Relaxed surfaces of Ta4FeGe (P4/mcc)

Miller indices refer to the conventional cell with roughly a = 6.2 Å, c = 5.1 Å. A slab's termination, or an adsorbate's site, needn't be the most stable one. Unless it was free, the lattice is the bulk crystal's, which may come from another functional.

A (110) slab (8 Fe, 8 Ge and 32 Ta atoms), relaxed in r2SCAN:
48
Lattice="5.0121 0 0 0 17.6843 0 0 0 23.5473" pbc="T T F"
Ta 2.506 3.466 7.804
Ta 0 5.363 7.804
Ta 2.506 12.308 7.804
Ta 0 14.205 7.804
Ta 0 2.348 8.973
Ta 2.506 6.48 8.973
Ta 0 11.19 8.973
Ta 2.506 15.322 8.973
Ge 1.253 8.835 9.385
Ge 3.759 8.835 9.385
Ge 1.253 17.677 9.385
Ge 3.759 17.677 9.385
Fe 1.253 4.414 9.501
Fe 3.759 4.414 9.501
Fe 1.253 13.256 9.501
Fe 3.759 13.256 9.501
Ta 2.506 2.199 10.436
Ta 0 6.628 10.435
Ta 2.506 11.042 10.436
Ta 0 15.47 10.435
Ta 0 3.648 11.731
Ta 2.506 5.18 11.731
Ta 0 12.49 11.731
Ta 2.506 14.022 11.731
Ta 0 0.759 11.816
Ta 2.506 8.069 11.816
Ta 0 9.601 11.816
Ta 2.506 16.911 11.816
Ta 2.506 2.207 13.112
Ta 0 6.621 13.112
Ta 2.506 11.05 13.112
Ta 0 15.463 13.112
Fe 1.253 8.835 14.046
Fe 3.759 8.835 14.046
Fe 1.253 17.677 14.046
Fe 3.759 17.677 14.046
Ge 1.253 4.414 14.162
Ge 3.759 4.414 14.162
Ge 1.253 13.256 14.162
Ge 3.759 13.256 14.162
Ta 0 2.059 14.574
Ta 2.506 6.769 14.574
Ta 0 10.901 14.574
Ta 2.506 15.611 14.574
Ta 2.506 0.941 15.744
Ta 0 7.886 15.743
Ta 2.506 9.783 15.744
Ta 0 16.728 15.743

A (110) slab with O added as an adsorbate (16 Fe, 16 Ge, 1 O and 64 Ta atoms, net moment 0.9 μB), relaxed in r2SCAN with the first 48 atoms held:
97
Lattice="10.0242 0 0 0 17.6843 0 0 0 23.5473" pbc="T T F"
Ta 2.506 3.464 6.556
Ta 7.518 3.464 6.556
Ta 0 5.367 6.556
Ta 5.012 5.367 6.556
Ta 2.506 12.306 6.556
Ta 7.518 12.306 6.556
Ta 0 14.209 6.556
Ta 5.012 14.209 6.556
Ta 0 2.347 7.724
Ta 5.012 2.347 7.724
Ta 2.506 6.482 7.724
Ta 7.518 6.482 7.724
Ta 0 11.189 7.724
Ta 5.012 11.189 7.724
Ta 2.506 15.324 7.724
Ta 7.518 15.324 7.724
Ge 1.253 8.835 8.134
Ge 3.759 8.835 8.134
Ge 6.265 8.835 8.134
Ge 8.771 8.835 8.134
Ge 1.253 17.677 8.134
Ge 3.759 17.677 8.134
Ge 6.265 17.677 8.134
Ge 8.771 17.677 8.134
Fe 1.253 4.414 8.25
Fe 3.759 4.414 8.25
Fe 6.265 4.414 8.25
Fe 8.771 4.414 8.25
Fe 1.253 13.256 8.25
Fe 3.759 13.256 8.25
Fe 6.265 13.256 8.25
Fe 8.771 13.256 8.25
Ta 2.506 2.201 9.186
Ta 7.518 2.201 9.186
Ta 0 6.627 9.186
Ta 5.012 6.627 9.186
Ta 2.506 11.043 9.186
Ta 7.518 11.043 9.186
Ta 0 15.469 9.186
Ta 5.012 15.469 9.186
Ta 0 3.648 10.482
Ta 5.012 3.648 10.482
Ta 2.506 5.18 10.482
Ta 7.518 5.18 10.482
Ta 0 12.49 10.482
Ta 5.012 12.49 10.482
Ta 2.506 14.022 10.482
Ta 7.518 14.022 10.482
Ta 5.011 0.761 10.546
Ta 2.497 16.9 10.538
Ta 10.009 0.778 10.584
Ta 2.505 8.07 10.564
Ta 7.517 8.072 10.565
Ta 5.012 9.601 10.565
Ta 10.022 9.602 10.564
Ta 7.52 16.906 10.572
Ta 2.468 2.203 11.876
Ta 7.533 2.197 11.856
Ta 5.012 6.623 11.863
Ta 10.014 6.625 11.862
Ta 2.501 11.053 11.861
Ta 7.514 11.061 11.864
Ta 4.99 15.469 11.852
Ta 10.013 15.484 11.869
Fe 3.78 0.036 12.724
Fe 1.313 17.596 12.662
Fe 1.249 8.837 12.795
Fe 3.759 8.839 12.798
Fe 6.265 8.835 12.795
Fe 8.767 8.841 12.792
Fe 6.258 17.661 12.797
Ge 1.251 4.435 12.904
Ge 3.749 4.427 12.907
Ge 6.267 4.407 12.915
Ge 8.775 4.397 12.915
Ge 1.245 13.266 12.91
Ge 3.754 13.255 12.92
Ge 6.26 13.277 12.911
Ge 8.769 13.27 12.913
Fe 8.774 17.673 12.858
Ta 4.956 2.07 13.303
Ta 2.505 6.782 13.321
Ta 7.517 6.766 13.325
Ta 5.018 10.909 13.32
Ta 10.017 10.909 13.32
Ta 7.52 15.65 13.323
Ta 2.51 15.607 13.356
Ta 0.061 2.089 13.45
Ta 7.403 1.053 14.421
Ta 5.017 7.888 14.492
Ta 10.014 7.893 14.494
Ta 2.502 9.797 14.483
Ta 7.518 9.788 14.492
Ta 4.916 16.779 14.503
Ta 2.55 0.905 14.554
Ta 0.153 16.982 14.563
O 0.609 1.155 15.3

A (110) slab with O added as an adsorbate (16 Fe, 16 Ge, 1 O and 64 Ta atoms, net moment 0.8 μB), relaxed in r2SCAN with the first 48 atoms held:
97
Lattice="10.0242 0 0 0 17.6843 0 0 0 23.5473" pbc="T T F"
Ta 2.506 3.464 6.556
Ta 7.518 3.464 6.556
Ta 0 5.367 6.556
Ta 5.012 5.367 6.556
Ta 2.506 12.306 6.556
Ta 7.518 12.306 6.556
Ta 0 14.209 6.556
Ta 5.012 14.209 6.556
Ta 0 2.347 7.724
Ta 5.012 2.347 7.724
Ta 2.506 6.482 7.724
Ta 7.518 6.482 7.724
Ta 0 11.189 7.724
Ta 5.012 11.189 7.724
Ta 2.506 15.324 7.724
Ta 7.518 15.324 7.724
Ge 1.253 8.835 8.134
Ge 3.759 8.835 8.134
Ge 6.265 8.835 8.134
Ge 8.771 8.835 8.134
Ge 1.253 17.677 8.134
Ge 3.759 17.677 8.134
Ge 6.265 17.677 8.134
Ge 8.771 17.677 8.134
Fe 1.253 4.414 8.25
Fe 3.759 4.414 8.25
Fe 6.265 4.414 8.25
Fe 8.771 4.414 8.25
Fe 1.253 13.256 8.25
Fe 3.759 13.256 8.25
Fe 6.265 13.256 8.25
Fe 8.771 13.256 8.25
Ta 2.506 2.201 9.186
Ta 7.518 2.201 9.186
Ta 0 6.627 9.186
Ta 5.012 6.627 9.186
Ta 2.506 11.043 9.186
Ta 7.518 11.043 9.186
Ta 0 15.469 9.186
Ta 5.012 15.469 9.186
Ta 0 3.648 10.482
Ta 5.012 3.648 10.482
Ta 2.506 5.18 10.482
Ta 7.518 5.18 10.482
Ta 0 12.49 10.482
Ta 5.012 12.49 10.482
Ta 2.506 14.022 10.482
Ta 7.518 14.022 10.482
Ta 5.016 0.762 10.555
Ta 10.01 0.768 10.573
Ta 2.505 8.069 10.564
Ta 7.518 8.071 10.564
Ta 5.013 9.6 10.564
Ta 10.023 9.601 10.563
Ta 2.487 16.913 10.56
Ta 7.525 16.908 10.577
Ta 7.51 2.197 11.847
Ta 5.003 15.464 11.839
Ta 2.514 2.193 11.88
Ta 5.015 6.619 11.862
Ta 10.02 6.623 11.86
Ta 2.508 11.046 11.86
Ta 7.519 11.058 11.862
Ta 0.015 15.485 11.867
Fe 3.79 0.022 12.689
Fe 1.29 0.01 12.783
Fe 1.251 8.836 12.796
Fe 3.76 8.833 12.796
Fe 6.266 8.838 12.794
Fe 8.769 8.836 12.793
Fe 6.271 17.66 12.807
Ge 1.254 4.42 12.91
Ge 3.755 4.42 12.908
Ge 6.26 4.401 12.915
Ge 8.766 4.41 12.92
Ge 1.252 13.246 12.911
Ge 3.761 13.254 12.922
Ge 6.265 13.268 12.909
Ge 8.778 13.269 12.912
Fe 8.781 17.654 12.864
Ta 0.016 2.069 13.251
Ta 4.965 2.053 13.338
Ta 2.503 6.772 13.319
Ta 7.514 6.766 13.319
Ta 5.018 10.905 13.318
Ta 10.019 10.905 13.318
Ta 2.494 15.593 13.321
Ta 7.524 15.631 13.318
Ta 7.449 1.008 14.429
Ta 5.016 7.881 14.488
Ta 10.018 7.883 14.488
Ta 2.506 9.791 14.483
Ta 7.518 9.788 14.489
Ta 4.919 16.725 14.461
Ta 0.122 16.756 14.615
Ta 2.501 0.713 14.687
O 0.981 0.299 15.856
